Relaxed point defects in SnPOF7 (Pbca)

Each is one defect in a periodic cell, named by the atoms that it adds and removes. Nearby atoms may have rearranged, and its site needn't be the most stable one. Unless it was free, the lattice is the bulk crystal's, which may come from another functional.

Bi in place of one Sn atom (BiF56O8P8Sn7, charge -1), loosely relaxed in r2SCAN+rVV10:
80
Lattice="-10.0151 0 0 0 0 -10.4497 0 -11.0096 0" pbc="T T T"
Bi -8.119 -10.619 -10.252
F -7.101 -6.846 -10.156
F -1.883 -6.816 -10.167
O -9.247 -8.58 -10.013
F -2.937 -1.275 -10.026
Sn -6.476 -5.037 -9.902
O -5.524 -3.215 -9.743
F -7.292 -1.664 -9.739
F -0.109 -0.345 -9.491
F -4.596 -5.749 -9.295
F -9.573 -6.209 -9.232
F -5.36 -0.644 -9.179
P -9.446 -7.674 -8.885
P -5.72 -2.086 -8.782
F -7.828 -10.338 -8.252
F -0.661 -7.978 -8.054
F -7.014 -4.956 -8.049
F -3.339 -7.698 -7.904
F -4.468 -2.259 -7.866
F -1.703 -2.166 -7.906
F -5.694 -7.922 -7.843
F -8.359 -7.693 -7.83
F -9.362 -2.46 -7.835
F -1.967 -4.883 -7.637
F -6.708 -2.18 -7.615
F -3.048 -10.38 -7.547
P -0.543 -2.196 -6.951
P -4.502 -7.689 -6.946
F -4.615 -6.26 -6.489
F -0.387 -0.772 -6.49
F -9.664 -5.758 -6.39
F -5.444 -0.177 -6.283
O -0.65 -3.169 -5.855
O -4.423 -8.657 -5.847
Sn -1.568 -5.075 -5.767
Sn -3.507 -10.556 -5.69
F -2.139 -6.903 -5.596
F -6.991 -6.83 -5.572
F -2.896 -1.36 -5.483
F -8.12 -1.25 -5.344
F -2.019 -9.687 -4.862
F -3.075 -4.232 -4.938
F -7.885 -4.127 -4.908
F -7.225 -9.585 -4.796
Sn -8.465 -5.955 -4.725
O -9.467 -7.81 -4.582
Sn -6.594 -0.377 -4.586
O -5.664 -2.267 -4.503
F -0.363 -5.261 -4.102
F -4.691 -10.738 -4.008
F -9.703 -10.223 -4.042
F -5.427 -4.697 -3.976
P -9.655 -8.813 -3.529
P -5.516 -3.289 -3.462
F -8.021 -6.124 -2.862
F -0.887 -8.601 -2.716
F -1.661 -3.444 -2.698
F -6.987 -0.498 -2.68
F -9.333 -3.184 -2.612
F -4.293 -3.083 -2.609
F -8.558 -8.817 -2.484
F -5.899 -8.664 -2.491
F -3.668 -8.727 -2.51
F -6.65 -3.303 -2.466
F -2.95 -6.058 -2.437
F -2.201 -0.782 -2.355
P -0.518 -3.425 -1.714
F -9.809 -10.945 -1.497
P -4.806 -8.919 -1.422
F -0.358 -4.852 -1.262
F -4.392 -10.4 -1.23
F -5.325 -5.246 -1.162
Sn -3.419 -6.037 -0.566
O -0.619 -2.434 -0.645
Sn -1.526 -0.458 -0.574
O -4.41 -7.813 -0.483
F -6.106 -9.328 -0.364
F -2.807 -4.212 -0.357
F -1.953 -9.625 -0.251
F -7.985 -4.206 -0.321

Bi in place of one Sn atom (BiF56O8P8Sn7, atomic moments summing to 0.9 μB), loosely relaxed in r2SCAN+rVV10:
80
Lattice="-10.0151 0 0 0 0 -10.4497 0 -11.0096 0" pbc="T T T"
F -7.122 -6.904 -10.15
F -7.724 -1.548 -10.192
F -1.91 -6.791 -10.138
F -3.095 -1.309 -10.099
Bi -8.337 -10.593 -10.021
O -9.458 -8.543 -9.901
Sn -6.522 -5.092 -9.918
O -5.553 -3.218 -9.764
F -4.618 -5.801 -9.303
F -0.442 -0.26 -9.332
F -9.58 -6.14 -9.174
F -5.385 -0.802 -9.122
P -9.536 -7.596 -8.785
P -5.468 -2.237 -8.677
F -7.981 -10.485 -8.001
F -6.948 -4.955 -8.045
F -0.725 -7.806 -7.896
F -3.357 -7.741 -7.932
F -1.661 -2.211 -7.918
F -5.711 -7.946 -7.796
F -8.388 -7.693 -7.804
F -4.27 -2.452 -7.784
F -9.321 -2.43 -7.825
F -6.628 -2.256 -7.711
F -3.01 -10.455 -7.603
F -1.989 -4.923 -7.608
P -4.49 -7.724 -6.936
P -0.513 -2.208 -6.942
F -4.577 -6.297 -6.471
F -0.404 -0.784 -6.47
F -9.641 -5.744 -6.363
F -5.36 -0.264 -6.352
O -4.371 -8.706 -5.853
O -0.617 -3.193 -5.86
Sn -3.437 -10.599 -5.733
Sn -1.551 -5.087 -5.741
F -2.106 -6.919 -5.542
F -6.947 -6.763 -5.544
F -2.87 -1.416 -5.518
F -8.051 -1.269 -5.528
F -1.945 -9.745 -4.896
F -7.124 -9.597 -4.888
F -3.048 -4.239 -4.905
F -7.878 -4.088 -4.865
Sn -8.439 -5.922 -4.693
Sn -6.564 -0.417 -4.679
O -9.36 -7.817 -4.586
O -5.632 -2.304 -4.555
F -4.649 -10.754 -4.066
F -0.345 -5.256 -4.069
F -9.605 -10.225 -4.001
F -5.417 -4.718 -3.96
P -9.502 -8.807 -3.514
P -5.51 -3.296 -3.481
F -3.331 -8.768 -2.764
F -8.006 -6.101 -2.825
F -7.008 -0.544 -2.805
F -0.706 -8.568 -2.659
F -1.647 -3.348 -2.698
F -5.681 -8.558 -2.617
F -9.316 -3.066 -2.574
F -4.291 -3.077 -2.619
F -8.374 -8.83 -2.507
F -6.644 -3.289 -2.487
F -2.986 -6.077 -2.395
F -2.169 -0.662 -2.373
P -4.457 -8.8 -1.762
P -0.513 -3.314 -1.705
F -9.81 -10.812 -1.297
F -4.552 -10.241 -1.343
F -0.371 -4.735 -1.231
F -5.328 -5.251 -1.145
O -4.34 -7.83 -0.667
O -0.653 -2.326 -0.633
Sn -3.412 -5.944 -0.521
Sn -1.637 -0.439 -0.534
F -2.196 -9.608 -0.38
F -8.002 -4.218 -0.307
F -2.839 -4.12 -0.3
F -6.68 -9.57 -0.23

Mn in place of one Sn atom (F56MnO8P8Sn7, charge +1, atomic moments summing to 2 μB), loosely relaxed in r2SCAN+rVV10:
80
Lattice="-10.0151 0 0 0 0 -10.4497 0 -11.0096 0" pbc="T T T"
F -7.078 -6.967 -10.163
F -8.088 -1.24 -10.189
F -1.925 -6.748 -10.147
F -3.091 -1.308 -10.108
Mn -8.641 -10.621 -9.983
O -9.365 -8.805 -9.852
Sn -6.565 -5.123 -9.919
O -5.647 -3.214 -9.769
F -4.627 -5.754 -9.31
F -0.33 -0.254 -9.326
F -9.549 -6.398 -9.224
F -5.463 -0.809 -9.164
P -9.482 -7.825 -8.761
P -5.518 -2.234 -8.686
F -8.133 -10.535 -8.336
F -7.006 -5.015 -8.05
F -0.701 -8.026 -7.917
F -3.325 -7.717 -7.948
F -1.645 -2.199 -7.944
F -8.358 -7.869 -7.754
F -5.677 -7.939 -7.814
F -9.307 -2.447 -7.829
F -4.296 -2.438 -7.826
F -6.657 -2.248 -7.695
F -2.967 -10.466 -7.609
F -2.012 -4.928 -7.64
P -4.457 -7.71 -6.953
P -0.503 -2.216 -6.958
F -4.562 -6.287 -6.479
F -0.388 -0.796 -6.478
F -9.654 -5.783 -6.413
F -5.331 -0.24 -6.372
O -4.336 -8.696 -5.871
O -0.629 -3.207 -5.883
Sn -1.546 -5.099 -5.779
Sn -3.418 -10.585 -5.739
F -2.102 -6.931 -5.573
F -6.956 -6.764 -5.597
F -8.019 -1.194 -5.591
F -2.846 -1.402 -5.497
F -7.866 -4.084 -4.993
F -1.918 -9.729 -4.899
F -7.102 -9.566 -4.944
F -3.042 -4.259 -4.915
Sn -8.445 -5.906 -4.746
Sn -6.529 -0.383 -4.692
O -9.351 -7.804 -4.58
O -5.633 -2.281 -4.571
F -4.623 -10.731 -4.069
F -0.343 -5.238 -4.113
F -5.423 -4.697 -3.989
F -9.573 -10.203 -3.934
P -9.467 -8.772 -3.483
P -5.522 -3.279 -3.5
F -7.992 -6.021 -2.881
F -7 -0.504 -2.828
F -3.3 -8.853 -2.666
F -1.642 -3.282 -2.734
F -5.645 -8.479 -2.649
F -0.664 -8.537 -2.614
F -4.307 -3.065 -2.629
F -9.303 -3.049 -2.592
F -8.324 -8.764 -2.499
F -6.667 -3.28 -2.519
F -3.002 -6.085 -2.408
F -2.012 -0.527 -2.38
P -4.476 -8.764 -1.733
P -0.511 -3.283 -1.738
F -0.399 -4.703 -1.262
F -4.723 -10.167 -1.239
F -9.663 -10.732 -1.099
F -5.355 -5.231 -1.145
O -0.639 -2.295 -0.657
O -4.35 -7.787 -0.646
Sn -3.428 -5.892 -0.536
Sn -1.61 -0.444 -0.507
F -2.851 -4.062 -0.362
F -7.249 -9.973 -0.287
F -8.052 -4.219 -0.267
F -2.173 -9.631 -0.247

Mn in place of one Sn atom (F56MnO8P8Sn7, charge -1, atomic moments summing to 3.9 μB), loosely relaxed in r2SCAN+rVV10:
80
Lattice="-10.0151 0 0 0 0 -10.4497 0 -11.0096 0" pbc="T T T"
F -7.141 -6.844 -10.191
F -2.863 -1.214 -10.172
F -1.991 -6.708 -10.116
Mn -8.421 -10.536 -9.897
O -9.422 -8.596 -9.904
Sn -6.634 -5.004 -9.928
O -5.726 -3.199 -9.857
F -7.339 -1.549 -9.766
F -4.704 -5.745 -9.294
F -5.358 -0.625 -9.315
F -0.152 -0.282 -9.281
F -9.618 -6.189 -9.175
P -5.912 -2.007 -8.931
P -9.525 -7.655 -8.805
F -7.839 -10.344 -8.229
F -7.168 -4.952 -8.081
F -3.377 -7.683 -7.952
F -4.633 -2.289 -8.024
F -0.717 -7.877 -7.906
F -9.452 -2.597 -7.933
F -1.776 -2.219 -7.939
F -5.729 -7.945 -7.829
F -8.391 -7.689 -7.798
F -6.824 -2.095 -7.681
F -2.933 -10.362 -7.623
F -2.035 -4.959 -7.594
P -4.516 -7.705 -6.965
P -0.59 -2.266 -7.015
F -0.367 -0.841 -6.588
F -4.631 -6.284 -6.485
F -9.698 -5.779 -6.366
F -5.355 -0.193 -6.366
O -4.376 -8.689 -5.886
O -0.688 -3.211 -5.894
Sn -3.422 -10.579 -5.781
Sn -1.596 -5.104 -5.73
F -6.976 -6.79 -5.554
F -2.842 -1.392 -5.571
F -2.172 -6.929 -5.506
F -8.088 -1.216 -5.45
F -7.918 -4.099 -4.95
F -1.953 -9.737 -4.887
F -7.093 -9.583 -4.843
F -3.06 -4.249 -4.84
Sn -8.47 -5.929 -4.728
Sn -6.53 -0.411 -4.697
O -9.385 -7.825 -4.555
O -5.626 -2.322 -4.611
F -4.595 -10.762 -4.087
F -0.372 -5.259 -4.075
F -5.441 -4.732 -3.998
F -9.572 -10.229 -3.937
P -9.469 -8.806 -3.466
P -5.532 -3.305 -3.528
F -8.014 -6.062 -2.862
F -6.87 -0.597 -2.812
F -1.637 -3.258 -2.672
F -3.329 -8.849 -2.638
F -0.659 -8.59 -2.583
F -6.684 -3.301 -2.556
F -9.3 -3.184 -2.619
F -4.329 -3.09 -2.642
F -8.318 -8.789 -2.498
F -5.68 -8.662 -2.509
F -3.076 -6.127 -2.368
F -1.726 -0.549 -2.395
P -0.478 -3.349 -1.705
P -4.459 -8.85 -1.638
F -0.462 -4.792 -1.281
F -4.539 -10.27 -1.157
F -5.395 -5.249 -1.161
F -9.428 -10.857 -1.1
O -4.359 -7.846 -0.576
O -0.5 -2.375 -0.611
Sn -3.509 -5.893 -0.499
Sn -1.336 -0.397 -0.511
F -8.156 -4.229 -0.371
F -2.901 -4.069 -0.376
F -7.003 -9.867 -0.266
F -1.978 -9.593 -0.347

Mn in place of one Sn atom (F56MnO8P8Sn7, charge -3, atomic moments summing to 3.9 μB), loosely relaxed in r2SCAN+rVV10:
80
Lattice="-10.0151 0 0 0 0 -10.4497 0 -11.0096 0" pbc="T T T"
F -2.006 -6.946 -10.162
F -2.831 -1.36 -10.237
F -7.172 -6.723 -10.106
F -7.036 -1.305 -10.053
Mn -8.217 -10.467 -9.896
O -9.241 -8.573 -9.93
Sn -6.491 -4.929 -9.906
O -5.586 -3.109 -9.912
F -4.647 -5.737 -9.318
F -9.685 -6.194 -9.248
F -5.125 -0.556 -9.225
F -0.201 -0.373 -9.227
P -5.811 -1.916 -9.004
P -9.491 -7.642 -8.847
F -7.58 -10.254 -8.136
F -0.698 -7.974 -8.006
F -6.964 -4.836 -8.031
F -3.446 -7.7 -7.927
F -9.497 -2.513 -7.87
F -4.707 -2.313 -7.928
F -1.822 -2.111 -7.877
F -6.913 -1.982 -7.923
F -5.788 -7.792 -7.772
F -8.412 -7.566 -7.778
F -2.993 -10.352 -7.544
F -2.282 -4.778 -7.536
P -0.635 -2.168 -6.951
P -4.563 -7.615 -6.908
F -9.893 -5.617 -6.635
F -4.571 -6.168 -6.5
F -0.409 -0.733 -6.542
F -5.403 -0.209 -6.368
O -4.455 -8.63 -5.854
O -0.739 -3.093 -5.827
Sn -3.521 -10.508 -5.704
Sn -1.604 -5.088 -5.746
F -2.252 -6.915 -5.618
F -8.11 -1.377 -5.531
F -2.911 -1.311 -5.471
F -6.558 -6.983 -5.287
F -7.282 -9.692 -4.913
Sn -8.244 -6.001 -4.852
F -2.042 -9.68 -4.81
F -3.061 -4.215 -4.831
F -7.593 -4.101 -4.815
Sn -6.617 -0.471 -4.741
O -9.556 -8 -4.621
O -5.614 -2.325 -4.587
F -4.744 -10.741 -4.068
F -0.437 -5.246 -4.122
F -9.706 -10.396 -3.858
F -5.329 -4.747 -3.911
P -9.671 -8.921 -3.504
P -5.529 -3.316 -3.507
F -8.008 -6.135 -2.902
F -7.013 -0.656 -2.857
F -9.339 -3.194 -2.671
F -5.962 -8.694 -2.594
F -0.868 -8.717 -2.617
F -1.677 -3.411 -2.596
F -4.342 -3.027 -2.609
F -8.542 -8.847 -2.492
F -3.034 -6.172 -2.454
F -6.666 -3.316 -2.515
F -3.746 -8.785 -2.424
F -1.687 -0.709 -2.352
P -0.463 -3.445 -1.702
P -4.985 -8.983 -1.425
F -0.323 -4.893 -1.311
F -4.545 -10.454 -1.21
F -5.373 -5.251 -1.177
F -9.411 -10.951 -1.104
Sn -3.516 -6.14 -0.591
O -0.468 -2.505 -0.583
F -6.338 -9.385 -0.519
O -4.606 -7.861 -0.476
Sn -1.271 -0.47 -0.47
F -2.835 -4.339 -0.375
F -1.926 -9.684 -0.251
F -8.049 -4.102 -0.266

Mn in place of one Sn atom (F56MnO8P8Sn7, charge -2, atomic moments summing to 3 μB), loosely relaxed in r2SCAN+rVV10:
80
Lattice="-10.0151 0 0 0 0 -10.4497 0 -11.0096 0" pbc="T T T"
F -2.834 -1.171 -10.204
F -7.171 -6.88 -10.058
F -2.046 -6.699 -10.061
Mn -8.392 -10.538 -9.916
O -9.424 -8.636 -9.877
Sn -6.676 -5.022 -9.882
O -5.79 -3.217 -9.871
F -7.357 -1.517 -9.808
F -5.355 -0.65 -9.357
F -0.136 -0.297 -9.323
F -9.669 -6.237 -9.191
F -4.736 -5.719 -9.245
P -5.941 -2.016 -8.961
P -9.575 -7.692 -8.787
F -7.832 -10.355 -8.24
F -4.668 -2.322 -8.057
F -3.466 -7.707 -7.969
F -7.17 -4.927 -8.009
F -9.482 -2.575 -7.994
F -0.79 -7.938 -7.932
F -1.79 -2.138 -7.918
F -5.8 -7.88 -7.748
F -8.468 -7.705 -7.747
F -6.849 -2.053 -7.71
F -2.927 -10.341 -7.582
F -2.125 -4.851 -7.638
P -0.581 -2.229 -7.025
P -4.554 -7.666 -6.921
F -0.294 -0.807 -6.616
F -4.608 -6.225 -6.494
F -9.834 -5.77 -6.547
F -5.294 -0.243 -6.338
O -4.397 -8.659 -5.855
O -0.649 -3.178 -5.912
Sn -1.592 -5.129 -5.792
Sn -3.417 -10.543 -5.733
F -2.245 -6.946 -5.637
F -2.731 -1.319 -5.523
F -6.74 -6.967 -5.386
F -8.044 -1.326 -5.422
F -3.064 -4.23 -4.959
F -7.079 -9.703 -4.934
F -1.95 -9.665 -4.865
Sn -8.292 -5.894 -4.819
O -9.32 -7.865 -4.679
Sn -6.48 -0.509 -4.651
F -7.157 -3.867 -4.507
O -5.478 -2.271 -4.479
F -0.481 -5.268 -4.12
F -4.578 -10.707 -4.047
F -9.562 -10.258 -3.988
F -5.297 -4.88 -3.861
P -9.429 -8.813 -3.574
P -5.738 -3.436 -3.553
F -8.023 -6.101 -2.89
F -6.941 -0.516 -2.778
F -0.612 -8.566 -2.679
F -1.767 -3.26 -2.695
F -9.41 -3.197 -2.746
F -8.289 -8.818 -2.585
F -3.331 -8.78 -2.639
F -4.504 -3.215 -2.596
F -5.685 -8.61 -2.517
F -1.68 -0.521 -2.455
F -6.734 -3.303 -2.383
F -3.063 -6.111 -2.309
P -0.563 -3.358 -1.797
P -4.467 -8.81 -1.647
F -0.518 -4.797 -1.363
F -4.532 -10.24 -1.19
F -9.387 -10.858 -1.128
F -5.464 -5.336 -1.102
O -0.519 -2.381 -0.702
O -4.375 -7.835 -0.559
Sn -1.298 -0.384 -0.568
Sn -3.543 -5.86 -0.463
F -1.939 -9.58 -0.398
F -6.973 -9.83 -0.257
F -8.25 -4.302 -0.278
F -2.92 -4.051 -0.292

Mn in place of one Sn atom (F56MnO8P8Sn7, atomic moments summing to 2.9 μB), loosely relaxed in r2SCAN+rVV10:
80
Lattice="-10.0151 0 0 0 0 -10.4497 0 -11.0096 0" pbc="T T T"
F -7.076 -6.951 -10.161
F -1.933 -6.739 -10.139
F -8.11 -1.276 -10.145
F -3.055 -1.264 -10.112
Mn -8.633 -10.633 -9.958
Sn -6.565 -5.108 -9.934
O -9.376 -8.802 -9.837
O -5.665 -3.19 -9.819
F -4.634 -5.734 -9.303
F -0.356 -0.235 -9.3
F -9.556 -6.394 -9.213
F -5.459 -0.782 -9.226
P -9.48 -7.825 -8.753
P -5.533 -2.201 -8.743
F -8.032 -10.519 -8.327
F -6.999 -4.972 -8.064
F -0.691 -8.017 -7.89
F -3.334 -7.706 -7.945
F -4.311 -2.413 -7.885
F -1.649 -2.199 -7.938
F -5.683 -7.927 -7.811
F -9.311 -2.442 -7.838
F -8.353 -7.848 -7.749
F -6.666 -2.21 -7.747
F -2.984 -10.422 -7.61
F -1.987 -4.918 -7.635
P -0.501 -2.211 -6.96
P -4.465 -7.702 -6.948
F -4.565 -6.277 -6.477
F -0.385 -0.789 -6.482
F -9.644 -5.777 -6.396
F -5.337 -0.237 -6.373
O -4.345 -8.687 -5.867
O -0.616 -3.199 -5.882
Sn -1.542 -5.093 -5.77
Sn -3.412 -10.58 -5.743
F -2.093 -6.929 -5.588
F -6.947 -6.771 -5.578
F -8.021 -1.219 -5.584
F -2.861 -1.405 -5.548
F -7.869 -4.085 -4.952
F -1.926 -9.736 -4.887
F -7.098 -9.58 -4.885
F -3.032 -4.257 -4.916
Sn -8.431 -5.914 -4.73
Sn -6.537 -0.404 -4.699
O -9.353 -7.809 -4.569
O -5.622 -2.305 -4.595
F -4.622 -10.743 -4.077
F -0.336 -5.246 -4.101
F -5.411 -4.716 -3.99
F -9.575 -10.211 -3.937
P -9.468 -8.784 -3.477
P -5.515 -3.293 -3.515
F -7.993 -6.045 -2.862
F -6.976 -0.578 -2.838
F -3.321 -8.852 -2.66
F -1.645 -3.293 -2.729
F -5.659 -8.483 -2.615
F -0.667 -8.549 -2.611
F -9.312 -3.055 -2.584
F -4.305 -3.069 -2.639
F -8.33 -8.778 -2.49
F -6.661 -3.293 -2.536
F -3.016 -6.1 -2.398
F -2.008 -0.57 -2.384
P -4.484 -8.773 -1.708
P -0.519 -3.289 -1.726
F -0.41 -4.716 -1.263
F -4.72 -10.179 -1.228
F -5.356 -5.237 -1.153
F -9.677 -10.753 -1.122
O -4.354 -7.794 -0.624
O -0.649 -2.313 -0.641
Sn -3.431 -5.896 -0.525
Sn -1.569 -0.415 -0.517
F -2.874 -4.062 -0.356
F -7.225 -9.982 -0.275
F -2.186 -9.609 -0.312
F -8.062 -4.239 -0.3

Fe in place of one Sn atom (F56FeO8P8Sn7, charge -2, atomic moments summing to 2.2 μB), loosely relaxed in r2SCAN+rVV10:
80
Lattice="-10.0151 0 0 0 0 -10.4497 0 -11.0096 0" pbc="T T T"
F -3.023 -1.232 -10.226
F -7.111 -6.856 -10.061
F -1.951 -6.766 -10.127
F -7.744 -1.215 -10
Fe -8.319 -10.523 -9.924
Sn -6.59 -5.011 -9.923
O -5.741 -3.052 -9.891
O -9.22 -8.768 -9.832
F -4.652 -5.674 -9.287
F -5.377 -0.634 -9.235
F -0.477 -0.245 -9.188
F -9.601 -6.421 -9.106
P -5.604 -2.056 -8.815
P -9.395 -7.864 -8.702
F -8.08 -10.455 -8.127
F -6.997 -4.809 -8.041
F -4.383 -2.367 -7.963
F -3.306 -7.646 -7.897
F -9.335 -2.383 -7.903
F -1.686 -2.216 -7.941
F -0.594 -8.179 -7.848
F -5.646 -7.903 -7.827
F -6.699 -2.058 -7.778
F -8.283 -7.789 -7.681
F -3.02 -10.35 -7.608
F -2.027 -4.924 -7.64
P -0.508 -2.167 -6.999
P -4.46 -7.651 -6.921
F -4.593 -6.212 -6.493
F -0.425 -0.738 -6.536
F -9.658 -5.801 -6.381
F -5.361 -0.219 -6.388
O -0.583 -3.154 -5.913
O -4.365 -8.629 -5.833
Sn -1.563 -5.074 -5.761
Sn -3.43 -10.564 -5.731
F -2.86 -1.399 -5.574
F -6.893 -6.85 -5.5
F -2.191 -6.903 -5.548
F -8.109 -1.314 -5.547
F -1.92 -9.732 -4.882
F -7.177 -9.623 -4.868
F -3.063 -4.187 -4.924
F -7.797 -4.136 -4.899
Sn -8.42 -5.974 -4.69
Sn -6.593 -0.451 -4.733
O -5.631 -2.377 -4.642
O -9.413 -7.904 -4.546
F -4.659 -10.775 -4.07
F -0.346 -5.243 -4.071
F -5.382 -4.789 -3.969
F -9.601 -10.325 -3.891
P -9.508 -8.884 -3.458
P -5.517 -3.348 -3.549
F -6.999 -0.676 -2.86
F -7.982 -6.123 -2.802
F -3.386 -8.824 -2.671
F -1.652 -3.279 -2.691
F -4.32 -3.084 -2.66
F -0.699 -8.664 -2.572
F -6.66 -3.351 -2.561
F -9.32 -3.077 -2.573
F -8.361 -8.854 -2.481
F -5.722 -8.632 -2.546
F -3.028 -6.12 -2.39
F -1.876 -0.587 -2.327
P -4.515 -8.851 -1.663
P -0.515 -3.316 -1.694
F -0.429 -4.768 -1.293
F -4.58 -10.283 -1.219
F -9.578 -10.851 -1.072
F -5.372 -5.23 -1.148
O -4.399 -7.848 -0.598
O -0.616 -2.38 -0.579
Sn -3.456 -5.936 -0.515
F -6.931 -9.768 -0.392
F -2.139 -9.569 -0.375
F -2.881 -4.093 -0.361
Sn -1.435 -0.367 -0.447
F -8.134 -4.216 -0.304

Fe in place of one Sn atom (F56FeO8P8Sn7, atomic moments summing to 3.9 μB), loosely relaxed in r2SCAN+rVV10:
80
Lattice="-10.0151 0 0 0 0 -10.4497 0 -11.0096 0" pbc="T T T"
F -7.119 -6.911 -10.122
F -1.941 -6.751 -10.126
F -3.062 -1.268 -10.125
F -8.062 -1.156 -10.115
Fe -8.574 -10.537 -9.934
Sn -6.561 -5.079 -9.925
O -9.322 -8.78 -9.84
O -5.653 -3.159 -9.826
F -4.645 -5.732 -9.295
F -0.44 -0.209 -9.272
F -9.587 -6.399 -9.194
F -5.426 -0.754 -9.221
P -9.462 -7.82 -8.727
P -5.509 -2.177 -8.746
F -8.195 -10.493 -8.198
F -6.998 -4.913 -8.057
F -0.669 -8.082 -7.885
F -3.326 -7.69 -7.922
F -9.31 -2.436 -7.852
F -4.296 -2.41 -7.881
F -1.652 -2.219 -7.945
F -5.673 -7.932 -7.807
F -6.653 -2.174 -7.76
F -8.332 -7.82 -7.734
F -3.007 -10.402 -7.614
F -1.984 -4.941 -7.633
P -0.502 -2.216 -6.972
P -4.463 -7.7 -6.932
F -4.579 -6.277 -6.459
F -0.395 -0.798 -6.485
F -9.649 -5.797 -6.383
F -5.348 -0.238 -6.367
O -4.349 -8.686 -5.852
O -0.607 -3.209 -5.895
Sn -1.545 -5.094 -5.764
Sn -3.42 -10.581 -5.744
F -2.105 -6.926 -5.576
F -6.96 -6.795 -5.565
F -2.87 -1.41 -5.577
F -8.03 -1.241 -5.565
F -1.927 -9.746 -4.896
F -7.106 -9.601 -4.867
F -3.031 -4.243 -4.916
F -7.876 -4.114 -4.937
Sn -8.441 -5.943 -4.708
Sn -6.543 -0.423 -4.69
O -9.371 -7.831 -4.562
O -5.624 -2.326 -4.602
F -4.622 -10.76 -4.074
F -0.342 -5.253 -4.093
F -5.405 -4.738 -3.999
F -9.588 -10.236 -3.938
P -9.487 -8.809 -3.474
P -5.515 -3.315 -3.524
F -8.001 -6.075 -2.841
F -6.955 -0.613 -2.821
F -3.339 -8.831 -2.671
F -1.655 -3.281 -2.705
F -0.688 -8.576 -2.611
F -5.683 -8.526 -2.589
F -9.32 -3.062 -2.581
F -4.312 -3.086 -2.642
F -8.349 -8.8 -2.487
F -6.666 -3.323 -2.548
F -3.016 -6.087 -2.389
F -2.02 -0.562 -2.351
P -4.487 -8.785 -1.699
P -0.522 -3.277 -1.709
F -4.681 -10.197 -1.219
F -0.419 -4.706 -1.245
F -9.711 -10.721 -1.109
F -5.365 -5.237 -1.145
O -4.371 -7.795 -0.621
O -0.632 -2.297 -0.628
Sn -3.439 -5.907 -0.516
Sn -1.567 -0.382 -0.486
F -7.154 -9.881 -0.305
F -2.225 -9.579 -0.317
F -8.054 -4.191 -0.286
F -2.892 -4.071 -0.328

Fe in place of one Sn atom (F56FeO8P8Sn7, charge +2, atomic moments summing to 2 μB), loosely relaxed in r2SCAN+rVV10:
80
Lattice="-10.0151 0 0 0 0 -10.4497 0 -11.0096 0" pbc="T T T"
F -7.122 -6.982 -10.158
F -1.934 -6.743 -10.119
F -3.133 -1.25 -10.128
F -8.21 -1.211 -10.107
Fe -8.692 -10.59 -9.944
O -9.347 -8.815 -9.852
Sn -6.574 -5.148 -9.909
O -5.665 -3.239 -9.718
F -4.651 -5.778 -9.278
F -0.34 -0.157 -9.301
F -9.57 -6.422 -9.235
F -5.482 -0.835 -9.103
P -9.478 -7.829 -8.739
P -5.515 -2.264 -8.632
F -8.109 -10.491 -8.341
F -7.029 -5.061 -8.029
F -0.694 -8.08 -7.913
F -3.322 -7.731 -7.931
F -1.643 -2.197 -7.949
F -5.68 -7.968 -7.821
F -8.349 -7.872 -7.75
F -4.278 -2.467 -7.799
F -9.305 -2.442 -7.83
F -2.979 -10.504 -7.612
F -2.009 -4.989 -7.628
F -6.644 -2.294 -7.629
P -4.467 -7.733 -6.951
P -0.505 -2.226 -6.958
F -4.583 -6.314 -6.472
F -0.386 -0.81 -6.466
F -9.66 -5.814 -6.386
F -5.343 -0.278 -6.344
O -4.351 -8.721 -5.868
O -0.628 -3.226 -5.892
Sn -3.436 -10.603 -5.751
Sn -1.547 -5.11 -5.763
F -6.968 -6.804 -5.574
F -8.019 -1.215 -5.555
F -2.14 -6.929 -5.492
F -2.832 -1.408 -5.474
F -7.119 -9.613 -4.956
F -7.854 -4.111 -4.995
F -1.923 -9.738 -4.935
F -3.048 -4.244 -4.915
Sn -8.453 -5.922 -4.707
Sn -6.524 -0.42 -4.652
O -9.363 -7.813 -4.576
O -5.632 -2.309 -4.536
F -4.621 -10.739 -4.06
F -0.341 -5.232 -4.095
F -9.58 -10.219 -3.954
F -5.416 -4.723 -3.955
P -9.476 -8.793 -3.488
P -5.529 -3.308 -3.463
F -7.991 -6.034 -2.851
F -7.001 -0.507 -2.8
F -3.319 -8.792 -2.708
F -1.667 -3.263 -2.695
F -0.669 -8.57 -2.611
F -5.668 -8.435 -2.642
F -4.325 -3.084 -2.58
F -9.323 -3.027 -2.577
F -8.326 -8.789 -2.51
F -6.688 -3.308 -2.5
F -2.992 -5.995 -2.373
F -1.922 -0.482 -2.434
P -4.479 -8.717 -1.753
P -0.525 -3.254 -1.715
F -4.706 -10.127 -1.262
F -0.41 -4.667 -1.22
F -9.619 -10.711 -1.068
F -5.361 -5.23 -1.12
O -4.338 -7.757 -0.654
O -0.646 -2.245 -0.644
Sn -3.437 -5.867 -0.495
Sn -1.65 -0.416 -0.531
F -2.11 -9.585 -0.277
F -2.864 -4.043 -0.25
F -7.28 -10.019 -0.238
F -8.062 -4.22 -0.238
